Relaxed structures: P4/mmm FeNi(100) on Pm-3m RbCaF3(110)

3 cells of FeNi(100) on 1 of RbCaF3(110), with [011] along [001]; the film is strained by +2.6% and +2.5% in the plane and −2.8% along its normal. The learned potential PET-MAD placed the film on the substrate, for up to three pairs of terminations. DFT then relaxed up to 6 Å on each side of the interface, with the rest of the substrate held and the rest of the film rigid, and the same atoms of each slab alone.

The interface (6 Ca, 18 F, 15 Fe, 15 Ni and 6 Rb atoms), relaxed in r2SCAN+rVV10:
60
Lattice="4.4376 0 0 0 6.2758 0 0 0 44.8" pbc="T T F"
F 2.221 1.979 7.205
F 0.004 5.999 8.104
Ca 2.224 0.092 8.228
Rb 0.003 3.101 8.311
F 2.219 4.557 9.592
F 2.213 1.299 10.039
Ca 2.221 3.124 11.328
F 0.001 3.17 11.35
Rb 0.001 6.248 11.422
F 2.219 1.569 12.92
F 2.219 4.707 12.92
F 0 0 14.489
Ca 2.219 0 14.489
Rb 0 3.138 14.489
F 2.219 1.569 16.058
F 2.219 4.707 16.058
Rb 0 0 17.627
F 0 3.138 17.627
Ca 2.219 3.138 17.627
F 2.219 1.569 19.196
F 2.219 4.707 19.196
F 0.007 0.026 20.709
Rb 0.01 3.142 20.733
Ca 2.226 6.267 20.762
F 2.251 4.54 22.18
F 2.234 1.437 22.487
Rb 0.003 6.196 23.614
F 0.04 3.114 23.67
Ca 2.264 3.153 23.936
F 2.134 5.205 24.953
Fe 2.738 0.181 26.7
Fe 1.29 4.449 26.746
Fe 4.25 2.294 26.776
Ni 2.037 2.313 27.723
Ni 0.52 0.231 27.81
Ni 3.531 4.393 27.836
Fe 2.754 0.217 29.069
Fe 4.257 2.318 29.094
Fe 1.305 4.408 29.09
Ni 0.55 0.225 30.314
Ni 2.037 2.312 30.297
Ni 3.512 4.406 30.323
Fe 2.771 0.223 31.554
Fe 4.253 2.313 31.568
Fe 1.294 4.404 31.562
Ni 0.554 0.221 32.787
Ni 2.033 2.313 32.787
Ni 3.513 4.405 32.787
Fe 2.773 0.221 34.001
Fe 4.252 2.313 34.001
Fe 1.294 4.405 34.001
Ni 0.554 0.221 35.215
Ni 2.033 2.313 35.215
Ni 3.513 4.405 35.215
Fe 2.773 0.221 36.429
Fe 4.252 2.313 36.429
Fe 1.294 4.405 36.429
Ni 0.554 0.221 37.644
Ni 2.033 2.313 37.644
Ni 3.513 4.405 37.644

The slab of Pm-3m RbCaF3(110) alone (6 Ca, 18 F and 6 Rb atoms), relaxed in r2SCAN+rVV10:
30
Lattice="4.4376 0 0 0 6.2758 0 0 0 30.72" pbc="T T F"
F 2.221 1.979 6.5
F 0.004 5.999 7.4
Ca 2.224 0.092 7.523
Rb 0.003 3.101 7.607
F 2.219 4.557 8.887
F 2.213 1.299 9.334
Ca 2.221 3.124 10.624
F 0.001 3.17 10.646
Rb 0.001 6.248 10.718
F 2.219 1.569 12.216
F 2.219 4.707 12.216
F 0 0 13.785
Ca 2.219 0 13.785
Rb 0 3.138 13.785
F 2.219 1.569 15.353
F 2.219 4.707 15.353
Rb 0 0 16.922
F 0 3.138 16.922
Ca 2.219 3.138 16.922
F 2.219 1.569 18.491
F 2.219 4.707 18.491
Rb 0.001 3.108 19.989
F 0.001 0.024 20.06
Ca 2.22 6.263 20.08
F 2.22 4.434 21.36
F 2.221 1.419 21.811
Rb 0.003 6.234 23.123
Ca 2.222 3.232 23.174
F 0.003 2.892 23.259
F 2.222 5.112 24.191

The strained slab of P4/mmm FeNi(100) alone (15 Fe and 15 Ni atoms), relaxed in r2SCAN+rVV10:
30
Lattice="4.4376 0 0 0 6.2758 0 0 0 24" pbc="T T F"
Fe 2.788 0.218 6.566
Fe 4.267 2.31 6.566
Fe 1.309 4.402 6.566
Ni 0.569 0.218 7.619
Ni 2.049 2.31 7.619
Ni 3.528 4.402 7.619
Fe 2.788 0.218 8.905
Fe 4.267 2.31 8.905
Fe 1.309 4.402 8.905
Ni 0.569 0.219 10.136
Ni 2.049 2.311 10.136
Ni 3.528 4.403 10.136
Fe 2.788 0.219 11.39
Fe 4.268 2.311 11.39
Fe 1.309 4.403 11.39
Ni 0.57 0.219 12.607
Ni 2.049 2.311 12.607
Ni 3.528 4.403 12.607
Fe 2.788 0.219 13.821
Fe 4.268 2.311 13.821
Fe 1.309 4.403 13.821
Ni 0.57 0.219 15.036
Ni 2.049 2.311 15.036
Ni 3.528 4.403 15.036
Fe 2.788 0.219 16.25
Fe 4.268 2.311 16.25
Fe 1.309 4.403 16.25
Ni 0.57 0.219 17.464
Ni 2.049 2.311 17.464
Ni 3.528 4.403 17.464

The interface (6 Ca, 18 F, 15 Fe, 15 Ni and 6 Rb atoms), relaxed in r2SCAN+rVV10:
60
Lattice="4.4376 0 0 0 6.2758 0 0 0 43.2" pbc="T T F"
F 2.221 1.979 6.513
F 0.004 5.999 7.413
Ca 2.224 0.092 7.536
Rb 0.003 3.101 7.62
F 2.219 4.557 8.9
F 2.213 1.299 9.347
Ca 2.221 3.124 10.637
F 0.001 3.17 10.659
Rb 0.001 6.248 10.73
F 2.219 1.569 12.229
F 2.219 4.707 12.229
F 0 0 13.797
Ca 2.219 0 13.797
Rb 0 3.138 13.797
F 2.219 1.569 15.366
F 2.219 4.707 15.366
Rb 0 0 16.935
F 0 3.138 16.935
Ca 2.219 3.138 16.935
F 2.219 1.569 18.504
F 2.219 4.707 18.504
F 4.436 0.055 20.048
Rb 0.021 3.14 19.993
Ca 2.216 6.264 20.097
F 2.276 4.428 21.374
F 2.18 1.522 21.785
Rb 4.357 0.114 22.963
Ca 2.225 3.241 23.289
F 0.007 3.2 23.438
F 2.108 5.349 23.901
Ni 0.104 3.228 25.724
Ni 1.665 5.39 25.793
Ni 3.052 1.203 25.878
Fe 0.852 1.19 26.909
Fe 2.32 3.288 26.884
Fe 3.874 5.342 26.916
Ni 3.083 1.189 28.214
Ni 0.125 3.277 28.159
Ni 1.609 5.375 28.183
Fe 0.865 1.194 29.435
Fe 2.344 3.288 29.425
Fe 3.825 5.375 29.425
Ni 3.086 1.196 30.649
Ni 0.127 3.289 30.632
Ni 1.606 5.38 30.642
Fe 0.868 1.198 31.881
Fe 2.347 3.289 31.881
Fe 3.826 5.381 31.881
Ni 3.086 1.198 33.096
Ni 0.128 3.289 33.096
Ni 1.607 5.381 33.096
Fe 0.868 1.198 34.31
Fe 2.347 3.289 34.31
Fe 3.826 5.381 34.31
Ni 3.086 1.198 35.524
Ni 0.128 3.289 35.524
Ni 1.607 5.381 35.524
Fe 0.868 1.198 36.739
Fe 2.347 3.289 36.739
Fe 3.826 5.381 36.739

The strained slab of P4/mmm FeNi(100) alone (15 Fe and 15 Ni atoms), relaxed in r2SCAN+rVV10:
30
Lattice="4.4376 0 0 0 6.2758 0 0 0 24" pbc="T T F"
Ni 3.082 1.201 6.563
Ni 0.124 3.293 6.563
Ni 1.603 5.385 6.563
Fe 0.863 1.201 7.648
Fe 2.342 3.293 7.648
Fe 3.821 5.385 7.648
Ni 3.082 1.201 8.928
Ni 0.123 3.293 8.928
Ni 1.603 5.385 8.928
Fe 0.863 1.201 10.157
Fe 2.343 3.293 10.157
Fe 3.822 5.385 10.157
Ni 3.082 1.201 11.375
Ni 0.124 3.293 11.375
Ni 1.603 5.385 11.375
Fe 0.864 1.202 12.607
Fe 2.343 3.293 12.607
Fe 3.822 5.385 12.607
Ni 3.083 1.202 13.821
Ni 0.124 3.293 13.821
Ni 1.603 5.385 13.821
Fe 0.864 1.202 15.036
Fe 2.343 3.293 15.036
Fe 3.822 5.385 15.036
Ni 3.083 1.202 16.25
Ni 0.124 3.293 16.25
Ni 1.603 5.385 16.25
Fe 0.864 1.202 17.464
Fe 2.343 3.293 17.464
Fe 3.822 5.385 17.464
